Crystal record: Ba6GaBi2 (P-62m)

This crystal was built from Ba6GaSb2 (P-62m; itself a constructed crystal) by replacing Sb by Bi.

VASP relaxed the cell in r2SCAN, with PBE PAW potentials (Ga_d, Ba_sv_GW, Bi_d), a 520 eV cutoff, Gaussian smearing of 0.1 eV. That geometry also served for the hybrid HSE06 (VASP). A copy was also relaxed with PBEsol (GPAW) and the machine-learned potential PET-MAD-S 1.6.

Computing times, on virtual CPUs of a shared Intel Xeon server
Method | k-points | One run
r2SCAN (VASP) | 4×4×6 | not given
r2SCAN (GPAW) | 4×4×6 | 3 min on 8 CPUs
PBEsol (GPAW) | 4×4×6 | 2.8 min on 2 CPUs
MS-PBEl (VASP) | 4×4×6 | not given
SCAN (VASP) | 4×4×6 | not given
HSE06 (VASP) | 4×4×6 | not given
PET-MAD-S 1.6 | n/a | under 1 s on 1 CPU
One run is the wall time to compute the 9-atom cell from scratch, at fixed geometry with those k-points, plus any analysis of its bands, orbitals and charges, which differs between methods. HSE06 (VASP) takes its exact exchange from every second k-point along each axis.

HSE06 tends to make a metal's bands too wide and its moments too large, so a GGA is often nearer to measurement. The density of states is a broadened average over interpolated bands, and can be 20% or more from the value at the Fermi level itself.

data_Ba6GaBi2
_symmetry_space_group_name_H-M 'P-62m'
_symmetry_Int_Tables_number 189
_cell_length_a 9.251
_cell_length_b 9.251
_cell_length_c 5.295
_cell_angle_alpha 90
_cell_angle_beta 90
_cell_angle_gamma 120
loop_
_atom_site_label
_atom_site_fract_x
_atom_site_fract_y
_atom_site_fract_z
Ga1 0 0 0
Bi1 0.3333 0.6667 0.5
Ba1 0 0.4198 0
Ba2 0 0.7518 0.5

At 0 K, PET-MAD-S 1.6 finds no imaginary vibration in a supercell of 18 atoms.

Formation energy (eV/atom): r2SCAN gives −0.759, PBEsol gives −0.629, PET-MAD-S 1.6 gives −0.817
Volume per atom (Å³): r2SCAN gives 43.60, PBEsol gives 41.60, PET-MAD-S 1.6 gives 43.46
Bulk modulus (GPa): PET-MAD-S 1.6 gives 22
Density of states within 0.4 eV of E_F (states/eV per atom): r2SCAN gives 1.01, HSE06 gives 0.85, PBEsol gives 1.05

It has no band gap in r2SCAN, and the states at the Fermi level are mainly Ba d. It has none in HSE06 either.